Relaxed structures from a DFT study of these cases:
- an N vacancy with added 2 H near the interface of SiO2 on GaN(1-100)
- an N vacancy near the interface of SiO2 on GaN(1-100)

They can include metastable forms and reference structures, such as a clean host or a free molecule. Learned potentials proposed many of the starting structures, and made any amorphous part.

A periodic cell (Ga80H6N79O70Si35, charge -1), relaxed in r2SCAN:
270
Lattice="12.7344 0 0 0 10.3688 0 -0.7418 0.9081 25.2844" pbc="T T T"
N 10.886 4.701 0.425
Ga 10.905 2.725 0.591
N 4.572 4.851 0.622
Ga 10.931 7.931 0.643
Ga 1.394 8.043 0.615
N 10.853 9.885 0.633
N 1.468 10.034 0.589
Ga 1.403 2.797 0.675
N 7.706 4.615 0.693
N 1.394 4.75 0.659
Ga 7.736 8.02 0.675
Ga 4.595 2.892 0.795
Ga 4.55 8.072 0.805
N 4.625 10.026 0.812
Ga 7.734 2.702 0.936
N 7.699 9.989 0.885
Ga 12.521 0.237 1.49
Ga 12.482 5.423 1.473
N 12.513 2.187 1.561
Ga 9.33 5.365 1.551
Ga 2.965 5.483 1.593
N 9.334 7.313 1.606
N 12.546 7.375 1.576
Ga 9.346 0.212 1.712
Ga 2.989 0.288 1.687
N 2.983 2.238 1.668
N 9.405 2.156 1.715
Ga 6.167 5.434 1.654
N 2.924 7.425 1.668
N 6.16 7.377 1.668
Ga 6.15 0.273 1.827
N 6.114 2.212 1.819
N 12.502 4.784 3.339
Ga 12.51 2.823 3.409
N 2.972 4.81 3.422
N 9.34 4.775 3.409
Ga 9.336 7.974 3.449
Ga 12.525 8.007 3.417
N 12.524 9.971 3.359
Ga 9.369 2.824 3.515
Ga 2.967 2.855 3.496
N 6.152 4.803 3.481
Ga 2.941 8.026 3.5
Ga 6.153 8.004 3.511
N 9.342 9.931 3.507
N 2.965 9.983 3.486
Ga 6.149 2.855 3.6
N 6.144 9.952 3.592
Ga 1.351 5.427 4.334
Ga 10.94 5.42 4.339
Ga 1.35 0.247 4.364
Ga 7.762 0.233 4.444
Ga 10.956 0.226 4.367
N 1.357 2.202 4.361
N 4.538 2.202 4.441
N 7.773 2.191 4.435
N 10.959 2.182 4.394
Ga 4.549 5.444 4.395
Ga 7.764 5.425 4.391
N 1.353 7.378 4.388
N 4.542 7.389 4.41
N 7.75 7.369 4.399
N 10.941 7.369 4.351
Ga 4.538 0.248 4.454
Ga 1.365 2.829 6.21
Ga 10.938 2.833 6.228
N 1.366 4.783 6.172
N 4.571 4.789 6.217
N 7.759 4.788 6.222
N 10.928 4.785 6.179
Ga 1.365 8.007 6.236
Ga 7.731 8.014 6.244
Ga 10.924 8.01 6.198
N 1.361 9.965 6.194
N 10.933 9.966 6.197
Ga 4.555 2.838 6.268
Ga 7.763 2.837 6.268
Ga 4.544 8.013 6.265
N 4.543 9.963 6.26
N 7.741 9.966 6.256
N 2.954 2.177 7.121
N 12.517 2.187 7.13
Ga 2.961 5.423 7.12
Ga 12.514 5.42 7.131
N 9.332 7.38 7.112
N 12.501 7.368 7.116
Ga 9.345 10.616 7.137
Ga 12.516 10.602 7.136
N 6.163 2.195 7.158
N 9.355 2.203 7.17
Ga 6.166 5.429 7.157
Ga 9.355 5.431 7.153
N 2.954 7.373 7.168
N 6.139 7.38 7.176
Ga 2.942 10.592 7.158
Ga 6.14 10.605 7.167
N 2.992 4.759 8.924
Ga -0.213 2.831 8.968
Ga 2.971 2.806 8.955
Ga 6.17 2.843 8.996
Ga 9.348 2.863 9.018
N -0.221 4.777 8.959
N 6.19 4.795 8.989
N 9.36 4.803 8.991
Ga -0.251 7.993 8.968
Ga 6.118 8.01 9.042
Ga 9.322 8.033 8.951
N 2.953 9.934 8.973
N -0.246 9.953 8.952
N 6.133 9.962 8.982
N 9.32 9.995 8.957
Ga 2.937 7.986 9.055
N 1.376 2.103 9.809
N 10.869 7.384 9.847
N 4.575 2.159 9.857
N 10.941 2.249 9.931
Ga 1.397 5.399 9.864
Ga 4.565 5.417 9.886
Ga 7.786 5.433 9.945
N 1.329 7.333 9.883
N 7.752 7.385 9.891
Ga 1.359 10.509 9.908
Ga 4.533 10.565 9.918
Ga 7.722 10.637 9.876
Ga 10.911 10.662 9.854
N 7.751 2.23 9.952
Ga 10.95 5.448 9.958
N 4.529 7.367 10.006
Ga 1.465 2.768 11.595
N 1.541 4.663 11.612
Ga 4.577 2.825 11.664
N 4.631 4.772 11.679
Ga 7.828 8.055 11.696
Ga 11.063 8.122 11.701
N 1.349 9.809 11.727
N 4.529 9.916 11.727
N 7.709 10.005 11.677
N 10.85 10.097 11.668
Ga 7.747 2.896 11.808
Ga 11.006 2.921 11.788
N 7.862 4.836 11.81
N 11.033 4.876 11.828
Ga 0.786 7.786 11.793
Ga 4.563 7.978 11.918
N 3.007 2.107 12.52
Ga -0.229 10.505 12.509
N -0.113 2.087 12.591
Ga 9.285 10.692 12.565
N 6.139 2.151 12.719
N 9.372 2.25 12.651
Ga 0.111 5.438 12.742
Ga 3.036 5.428 12.673
Ga 6.194 5.404 12.657
N 6.306 7.35 12.665
N 9.426 7.525 12.732
Ga 2.923 10.466 12.707
Ga 6.112 10.55 12.66
Ga 9.459 5.532 12.817
N 3.364 7.245 13.265
H 9.366 2.527 13.635
H 12.049 7.109 13.745
Si 2.964 2.79 14.137
O 2.907 4.373 14.132
Si 0.137 2.689 14.211
O -0.154 4.249 14.205
O 6.026 4.431 14.189
O 6.065 9.569 14.201
O 9.209 9.915 14.186
H 2.815 10.175 14.192
Si 5.817 2.855 14.317
Si 6.384 8 14.305
Si 9.203 8.32 14.322
O -0.323 9.533 14.392
O 9.424 5.215 14.635
O 1.59 2.22 14.793
O 4.352 2.322 14.822
O 7.842 7.73 14.95
Si 11.905 7.979 14.896
Si 3.761 7.391 14.953
H 12.259 10.271 15.022
O 11.859 1.737 15.098
O 5.36 7.096 15.16
O 6.78 2.238 15.432
O 10.382 8.002 15.391
O 3.719 8.871 15.724
O 2.931 6.41 15.963
O 0.041 7.336 16.058
Si 9.389 4.733 16.157
O 10.287 3.39 16.28
Si 11.359 2.263 16.546
O 7.941 4.22 16.662
Si 7.291 2.763 16.863
O 8.211 1.503 17.239
O 10.771 0.989 17.346
O -0.115 2.867 17.338
O 9.899 5.745 17.325
Si 3.953 9.178 17.296
Si 2.878 6.444 17.583
Si 0.152 7.601 17.651
O 0.433 9.201 17.686
O 2.851 10.328 17.651
O 5.336 9.665 18.02
O 6.245 2.972 18.069
O 1.351 6.628 18.124
O 3.691 7.762 18.059
Si 9.389 1.061 18.197
O 3.542 5.143 18.275
O 11.561 7.321 18.505
Si 1.511 10.073 18.509
Si 10.192 6.487 18.724
Si 0.426 2.605 18.833
O 9.095 10 18.816
O 0.867 1.072 19.01
O 1.649 3.579 19.052
O 8.957 7.452 19.129
O 9.531 2.243 19.299
O 4.118 2.759 19.415
Si 3.131 4.029 19.38
Si 5.717 2.551 19.525
Si 5.68 9.845 19.617
O 1.886 9.137 19.742
Si 8.603 8.859 19.832
O 6.076 1.024 19.87
O 12.028 2.962 19.912
O 10.441 5.531 20.023
O 6.994 8.975 20.046
Si 10.644 2.364 20.47
O 4.386 9.523 20.568
O 6.351 3.431 20.74
O 10.93 0.858 20.941
O 3.143 4.626 20.875
O 3.273 7.206 20.867
Si 2.964 8.777 20.864
O 8.157 5.293 21.201
O 5.471 5.848 21.223
O 9.474 9.034 21.207
Si 9.749 5.008 21.392
O 10.053 3.418 21.538
Si 3.869 5.889 21.532
Si 6.661 4.789 21.554
O -0.634 8.949 21.787
Si 10.749 9.866 21.796
O 2.115 9.109 22.193
O 10.352 5.695 22.759
Si 0.62 9.264 22.805
O 3.47 5.83 23.109
O 0.338 10.854 23.106
O 6.643 4.678 23.177
O 10.541 10.41 23.299
O 2.64 0.913 23.828
O 8.221 11.045 23.804
O 8.264 6.585 23.927
O 5.437 11.094 23.87
Si 9.868 6.448 24.122
O 5.629 6.841 24.126
O 0.558 8.409 24.169
Si 9.756 1.028 24.274
Si 1.102 1.289 24.254
Si 6.884 5.856 24.253
O 10.107 2.592 24.357
O 0.78 2.85 24.351
Si 4.038 6.648 24.371
O 10.428 7.915 24.356
Si 6.873 1.179 24.531
Si 4.04 1.32 24.492
O 4.089 2.916 24.532
O 3.482 8.131 24.513
H 7.051 8.74 24.45
O 6.985 2.751 24.651
H 0.682 6.006 24.981

A periodic cell (Ga80H6N79O70Si35, charge -1), relaxed in r2SCAN:
270
Lattice="12.7344 0 0 0 10.3688 0 -0.7418 0.9081 25.2844" pbc="T T T"
N 10.881 4.715 0.408
Ga 10.893 2.739 0.592
N 4.565 4.858 0.629
Ga 10.919 7.944 0.643
Ga 1.383 8.051 0.62
N 10.841 9.899 0.631
N 1.457 10.042 0.593
Ga 1.392 2.804 0.679
N 7.701 4.625 0.696
N 1.386 4.758 0.661
Ga 7.724 8.028 0.68
Ga 4.584 2.899 0.801
Ga 4.538 8.08 0.808
N 4.613 10.033 0.817
Ga 7.723 2.711 0.941
N 7.686 9.997 0.89
Ga 12.509 0.247 1.494
Ga 9.325 5.375 1.549
Ga 12.472 5.432 1.472
N 12.5 2.197 1.562
Ga 2.955 5.49 1.599
N 9.325 7.322 1.606
N 12.533 7.384 1.576
Ga 9.335 0.222 1.716
Ga 2.977 0.295 1.694
N 2.971 2.245 1.672
N 9.394 2.167 1.717
Ga 6.159 5.441 1.66
N 2.912 7.432 1.671
N 6.149 7.384 1.671
Ga 6.138 0.281 1.833
N 6.103 2.22 1.824
N 12.487 4.792 3.337
Ga 12.495 2.829 3.413
N 2.958 4.816 3.426
N 9.328 4.782 3.408
Ga 12.51 8.013 3.419
N 12.509 9.978 3.361
Ga 9.355 2.831 3.519
Ga 2.953 2.861 3.502
N 6.139 4.809 3.485
Ga 2.927 8.032 3.505
Ga 6.137 8.011 3.515
Ga 9.322 7.981 3.452
N 9.328 9.938 3.51
N 2.951 9.989 3.491
Ga 6.134 2.861 3.606
N 6.128 9.959 3.597
Ga 1.336 5.433 4.337
Ga 10.926 5.427 4.342
Ga 7.747 0.238 4.45
Ga 10.941 0.232 4.372
Ga 1.335 0.252 4.37
N 1.342 2.208 4.363
N 4.523 2.207 4.447
N 7.758 2.196 4.439
N 10.944 2.188 4.396
Ga 4.535 5.449 4.401
Ga 7.75 5.431 4.394
N 1.338 7.383 4.39
N 4.527 7.394 4.414
N 7.735 7.375 4.399
N 10.926 7.375 4.352
Ga 4.522 0.254 4.462
Ga 1.347 2.832 6.215
Ga 10.92 2.837 6.233
N 1.349 4.787 6.172
N 4.554 4.793 6.221
N 7.741 4.792 6.223
N 10.909 4.79 6.181
Ga 1.347 8.012 6.24
Ga 7.712 8.019 6.245
Ga 10.907 8.014 6.202
N 1.344 9.969 6.198
N 10.914 9.97 6.2
Ga 4.536 2.841 6.275
Ga 7.745 2.84 6.274
Ga 4.524 8.018 6.271
N 4.524 9.968 6.268
N 7.722 9.97 6.261
N 2.935 2.18 7.128
N 12.499 2.189 7.131
Ga 2.943 5.427 7.124
Ga 12.497 5.424 7.132
N 9.31 7.382 7.108
N 12.484 7.371 7.117
Ga 9.328 10.619 7.145
Ga 12.499 10.605 7.143
N 6.145 2.198 7.165
N 9.335 2.205 7.173
Ga 6.148 5.431 7.162
Ga 9.336 5.434 7.155
N 2.935 7.377 7.174
N 6.12 7.382 7.18
Ga 2.921 10.595 7.17
Ga 6.121 10.608 7.175
N 2.973 4.76 8.926
Ga 9.299 8.038 8.946
Ga -0.233 2.832 8.97
Ga 2.946 2.807 8.965
Ga 6.146 2.843 9.005
Ga 9.326 2.86 9.023
N -0.238 4.778 8.957
N 6.17 4.796 8.995
N 9.337 4.801 8.992
Ga 6.093 8.011 9.044
Ga 12.465 7.995 8.973
N 2.927 9.938 8.986
N 6.112 9.963 8.991
N 9.3 9.998 8.964
N 12.469 9.954 8.954
Ga 2.911 7.991 9.065
N 1.352 2.106 9.816
N 10.84 7.38 9.829
N 4.552 2.16 9.866
N 10.92 2.249 9.929
Ga 1.379 5.404 9.867
Ga 4.542 5.417 9.891
Ga 7.767 5.429 9.949
N 1.306 7.337 9.892
N 7.729 7.383 9.893
Ga 1.327 10.51 9.934
Ga 4.508 10.565 9.929
Ga 7.703 10.637 9.884
Ga 10.901 10.659 9.872
N 7.727 2.23 9.961
Ga 10.932 5.448 9.95
N 4.508 7.368 10.013
Ga 1.423 2.765 11.607
N 1.527 4.667 11.61
Ga 4.54 2.821 11.674
N 4.61 4.769 11.683
Ga 7.794 8.055 11.688
Ga 11.058 8.118 11.677
N 1.308 9.816 11.741
N 4.508 9.916 11.741
N 7.691 10.004 11.691
N 10.843 10.088 11.675
Ga 7.719 2.89 11.819
Ga 10.993 2.913 11.783
N 7.845 4.832 11.823
N 11.025 4.878 11.818
Ga 0.765 7.81 11.814
Ga 4.541 7.979 11.923
N 2.971 2.105 12.526
N -0.15 2.092 12.6
N 9.349 2.247 12.648
Ga -0.262 10.472 12.644
Ga 9.286 10.689 12.555
N 6.108 2.153 12.737
Ga 3.015 5.429 12.683
Ga 6.169 5.399 12.659
Ga 0.115 5.481 12.729
N 6.289 7.345 12.676
N 9.4 7.507 12.731
Ga 2.881 10.46 12.714
Ga 6.088 10.551 12.671
Ga 9.459 5.509 12.803
N 3.37 7.24 13.279
H 9.364 2.513 13.633
H 11.81 6.954 13.827
Si 2.91 2.785 14.145
O 2.89 4.37 14.138
Si 0.075 2.743 14.203
O -0.127 4.32 14.183
O 5.995 4.438 14.2
O -0.351 9.445 14.249
O 6.089 9.565 14.217
O 9.23 9.893 14.188
H 2.804 10.179 14.203
Si 5.766 2.864 14.33
Si 6.364 7.988 14.314
Si 9.143 8.316 14.263
O 9.527 5.156 14.64
O 1.52 2.233 14.783
O 4.305 2.321 14.832
Si 11.98 8.023 14.802
Si 3.749 7.4 14.96
O 7.834 7.702 14.962
O 11.669 1.952 15.063
O 5.349 7.099 15.189
O 10.342 7.995 15.434
O 6.731 2.268 15.458
O 3.714 8.88 15.734
O 2.901 6.426 15.962
H 10.149 7.257 16.096
O -0.035 7.358 16.058
Si 9.448 4.762 16.183
Si 11.429 2.334 16.601
O 8.004 4.227 16.647
O 10.472 3.614 16.661
Si 7.316 2.784 16.855
O 8.286 1.543 17.156
O 9.818 6.045 17.179
O 0.102 2.731 17.275
Si 3.943 9.181 17.307
O 10.817 1.085 17.43
Si 2.847 6.456 17.58
Si 0.139 7.649 17.64
O 0.427 9.238 17.696
O 2.852 10.333 17.683
O 5.331 9.662 18.03
O 6.327 2.998 18.101
O 1.316 6.651 18.108
O 3.678 7.76 18.062
Si 9.39 1.091 18.196
O 3.491 5.146 18.27
O 11.537 7.378 18.499
Si 1.514 10.073 18.544
Si 10.161 6.565 18.715
O 9.068 10.003 18.747
Si 0.466 2.57 18.834
O 0.911 1.057 19.137
O 1.631 3.583 19.169
O 8.928 7.492 19.168
O 9.411 2.203 19.376
O 4.132 2.774 19.355
Si 3.132 4.035 19.392
Si 5.725 2.571 19.527
Si 5.659 9.864 19.626
O 11.94 2.975 19.742
O 1.879 9.084 19.739
Si 8.585 8.921 19.833
O 6.057 1.04 19.872
O 10.394 5.52 19.935
O 6.982 9.015 20.067
Si 10.623 2.378 20.438
O 4.369 9.533 20.575
O 6.321 3.448 20.76
O 10.988 0.897 20.935
O 3.214 4.615 20.889
O 3.276 7.202 20.885
Si 2.956 8.769 20.874
O 8.158 5.288 21.185
O 5.497 5.889 21.241
O 9.472 9.117 21.187
Si 9.752 5.031 21.359
O 10.106 3.456 21.521
Si 3.895 5.897 21.549
Si 6.663 4.802 21.564
O 12.092 8.964 21.789
Si 10.763 9.912 21.791
O 2.106 9.116 22.196
O 10.349 5.753 22.711
Si 0.612 9.271 22.811
O 3.478 5.829 23.119
O 0.331 10.86 23.112
O 6.651 4.686 23.183
O 10.535 10.45 23.289
O 2.629 0.92 23.832
O 8.208 11.054 23.807
O 8.259 6.593 23.916
O 5.424 11.1 23.874
Si 9.864 6.47 24.102
O 5.625 6.849 24.133
O 0.548 8.413 24.172
Si 9.741 1.048 24.277
Si 1.092 1.297 24.26
Si 6.882 5.867 24.259
O 10.415 7.94 24.347
O 10.083 2.614 24.355
O 0.767 2.858 24.354
Si 4.034 6.654 24.381
Si 6.86 1.185 24.537
Si 4.029 1.328 24.497
O 4.077 2.924 24.537
O 3.474 8.135 24.517
H 7.042 8.749 24.454
O 6.968 2.757 24.656
H 0.676 6.013 24.983

A periodic cell (Ga80H6N79O70Si35, net moment 1 μB), relaxed in r2SCAN:
270
Lattice="12.7344 0 0 0 10.3688 0 -0.7418 0.9081 25.2844" pbc="T T T"
N 10.886 4.709 0.409
Ga 10.899 2.734 0.59
N 4.569 4.853 0.629
Ga 10.925 7.939 0.639
Ga 1.389 8.047 0.618
N 10.847 9.893 0.629
N 1.462 10.037 0.595
Ga 1.398 2.8 0.677
N 7.706 4.619 0.698
N 1.391 4.754 0.662
Ga 7.732 8.023 0.679
Ga 4.59 2.894 0.799
Ga 4.545 8.075 0.807
N 4.619 10.028 0.819
Ga 7.728 2.705 0.939
N 7.693 9.991 0.891
Ga 12.515 0.242 1.489
Ga 9.33 5.37 1.545
Ga 12.477 5.428 1.467
N 12.506 2.192 1.563
Ga 2.962 5.486 1.595
N 9.333 7.317 1.61
N 12.538 7.38 1.577
Ga 9.341 0.217 1.713
Ga 2.983 0.291 1.691
N 2.977 2.241 1.673
N 9.4 2.161 1.719
Ga 6.164 5.436 1.656
N 2.918 7.428 1.672
N 6.156 7.379 1.674
Ga 6.145 0.276 1.831
N 6.109 2.214 1.825
N 12.494 4.789 3.339
Ga 12.501 2.826 3.408
N 2.965 4.813 3.428
N 9.335 4.778 3.41
Ga 9.332 7.977 3.45
Ga 12.517 8.011 3.414
N 12.516 9.975 3.362
Ga 9.361 2.827 3.516
Ga 2.96 2.858 3.498
N 6.145 4.806 3.488
Ga 2.935 8.03 3.501
Ga 6.147 8.007 3.513
N 9.336 9.934 3.512
N 2.958 9.987 3.493
Ga 6.141 2.858 3.603
N 6.137 9.955 3.6
Ga 1.343 5.431 4.33
Ga 10.932 5.423 4.336
Ga 7.756 0.234 4.447
Ga 10.948 0.229 4.367
Ga 1.342 0.252 4.363
N 1.348 2.207 4.366
N 7.765 2.193 4.443
N 10.951 2.185 4.4
Ga 4.542 5.447 4.397
Ga 7.757 5.428 4.389
N 1.345 7.382 4.392
N 4.535 7.392 4.416
N 7.746 7.371 4.407
N 10.936 7.372 4.359
Ga 4.531 0.252 4.457
N 4.53 2.205 4.45
Ga 1.354 2.834 6.209
Ga 10.926 2.835 6.228
N 1.356 4.789 6.176
N 4.559 4.794 6.227
N 7.748 4.79 6.227
N 10.917 4.788 6.184
Ga 1.358 8.015 6.231
Ga 7.726 8.017 6.246
Ga 10.918 8.014 6.199
N 1.352 9.971 6.2
N 10.923 9.969 6.205
Ga 4.544 2.842 6.271
Ga 7.751 2.838 6.27
Ga 4.537 8.018 6.263
N 4.533 9.969 6.27
N 7.734 9.968 6.267
N 2.94 2.187 7.132
N 12.506 2.193 7.137
Ga 2.949 5.43 7.119
Ga 9.342 5.43 7.147
Ga 12.503 5.424 7.123
N 9.328 7.381 7.126
N 12.498 7.373 7.128
Ga 9.338 10.616 7.144
Ga 12.507 10.608 7.134
N 6.152 2.198 7.169
N 9.343 2.202 7.178
Ga 6.155 5.431 7.158
N 2.945 7.381 7.173
N 6.132 7.382 7.183
Ga 2.93 10.603 7.159
Ga 6.131 10.608 7.171
N 2.971 4.771 8.936
Ga -0.231 2.836 8.965
Ga 2.954 2.817 8.959
Ga 6.152 2.844 9.001
Ga 9.328 2.852 9.018
N -0.234 4.785 8.963
N 6.173 4.798 9
N 9.341 4.797 8.993
Ga -0.246 8.006 8.963
Ga 2.936 8.009 9.041
Ga 6.11 8.014 9.037
Ga 9.316 8.037 8.953
N -0.25 9.961 8.957
N 2.934 9.955 8.986
N 6.121 9.965 8.996
N 9.314 9.994 8.975
N 1.357 2.139 9.833
N 4.556 2.17 9.869
N 10.924 2.236 9.934
Ga 1.381 5.423 9.854
Ga 4.547 5.428 9.885
Ga 7.769 5.423 9.946
Ga 10.928 5.439 9.932
N 1.338 7.359 9.904
N 7.746 7.377 9.897
N 10.875 7.381 9.86
Ga 1.339 10.544 9.919
Ga 4.519 10.577 9.922
Ga 7.711 10.635 9.883
Ga 10.914 10.647 9.873
N 7.732 2.226 9.965
N 4.516 7.378 10.006
Ga 1.41 2.803 11.618
N 1.475 4.739 11.638
Ga 4.543 2.829 11.672
N 4.591 4.781 11.682
Ga 7.784 8.05 11.686
Ga 11.027 8.085 11.684
N 1.307 9.848 11.734
N 4.502 9.934 11.743
N 7.698 9.995 11.695
N 10.875 10.042 11.688
Ga 7.715 2.874 11.82
Ga 10.974 2.886 11.777
N 7.834 4.82 11.826
N 10.983 4.859 11.809
Ga 0.894 7.879 11.789
Ga 4.524 7.994 11.902
N 2.959 2.145 12.528
N -0.157 2.108 12.611
N 9.348 2.214 12.648
Ga 9.295 10.655 12.565
N 6.103 2.155 12.739
Ga -0.025 5.425 12.673
Ga 3.014 5.433 12.683
Ga 6.158 5.395 12.654
N 6.266 7.345 12.659
N 9.411 7.485 12.745
Ga -0.253 10.493 12.665
Ga 2.89 10.502 12.713
Ga 6.091 10.555 12.673
Ga 9.42 5.484 12.821
N 3.261 7.287 13.235
H 9.37 2.474 13.635
H 11.869 6.88 13.903
O 2.888 4.399 14.149
Si 0.063 2.764 14.218
Si 2.907 2.813 14.155
O -0.142 4.346 14.18
O 5.99 4.443 14.196
O -0.392 9.381 14.211
O 6.08 9.561 14.213
O 9.227 9.864 14.199
H 2.767 10.212 14.198
Si 5.766 2.869 14.335
Si 6.332 7.983 14.299
Si 9.128 8.289 14.284
O 9.534 5.138 14.645
O 1.513 2.266 14.787
O 4.299 2.333 14.829
Si 3.679 7.436 14.943
O 7.801 7.672 14.946
Si 11.966 7.991 14.853
O 11.66 1.966 15.066
O 5.275 7.089 15.118
O 10.325 7.943 15.443
O 6.732 2.274 15.456
O 3.696 8.911 15.713
O 2.83 6.469 15.944
H 10.127 7.214 16.138
O -0.039 7.373 16.113
Si 9.455 4.755 16.196
Si 11.426 2.325 16.617
O 10.491 3.624 16.678
O 8.011 4.222 16.65
Si 7.311 2.784 16.863
O 8.272 1.537 17.16
O 9.822 6.059 17.172
O 0.11 2.695 17.276
Si 3.929 9.2 17.297
O 10.799 1.072 17.419
Si 2.824 6.473 17.573
Si 0.127 7.675 17.698
O 0.398 9.266 17.733
O 2.829 10.343 17.668
O 3.678 7.768 18.031
O 5.316 9.679 18.017
O 6.314 3.015 18.094
O 1.311 6.676 18.144
Si 9.378 1.079 18.199
O 3.477 5.154 18.232
O 11.517 7.39 18.532
Si 1.511 10.09 18.564
Si 10.146 6.564 18.731
O 9.063 9.984 18.735
Si 0.469 2.577 18.845
O 0.938 1.078 19.176
O 1.615 3.618 19.156
O 8.903 7.479 19.171
O 4.116 2.786 19.334
O 9.404 2.191 19.376
Si 3.124 4.053 19.372
Si 5.708 2.583 19.521
Si 5.651 9.877 19.617
O 11.926 2.975 19.729
O 1.888 9.082 19.736
Si 8.573 8.915 19.833
O 6.051 1.053 19.853
O 10.383 5.504 19.932
O 6.97 9.023 20.057
Si 10.619 2.368 20.438
O 4.364 9.553 20.569
O 6.303 3.453 20.755
O 10.992 0.885 20.923
O 3.218 4.635 20.866
O 3.292 7.215 20.881
Si 2.96 8.778 20.879
O 8.157 5.275 21.19
O 5.504 5.898 21.243
O 9.469 9.111 21.18
Si 9.749 5.016 21.364
O 10.104 3.442 21.523
Si 3.903 5.906 21.544
Si 6.659 4.8 21.567
O 12.092 8.957 21.787
Si 10.763 9.904 21.786
O 2.104 9.118 22.197
O 10.352 5.743 22.71
Si 0.61 9.266 22.812
O 3.482 5.829 23.113
O 0.329 10.854 23.115
O 6.643 4.68 23.186
O 10.535 10.446 23.282
O 2.633 0.913 23.834
O 8.212 11.047 23.808
O 8.263 6.584 23.917
O 5.429 11.092 23.876
Si 9.868 6.463 24.1
O 5.629 6.848 24.139
O 0.549 8.407 24.172
Si 9.745 1.043 24.273
Si 1.096 1.292 24.259
Si 6.883 5.862 24.259
O 10.419 7.933 24.346
O 10.089 2.608 24.355
O 0.772 2.853 24.355
Si 4.037 6.65 24.379
Si 6.864 1.179 24.536
Si 4.033 1.321 24.496
O 4.082 2.917 24.537
O 3.475 8.13 24.518
H 7.054 8.74 24.455
O 6.974 2.751 24.657
H 0.682 6.008 24.983
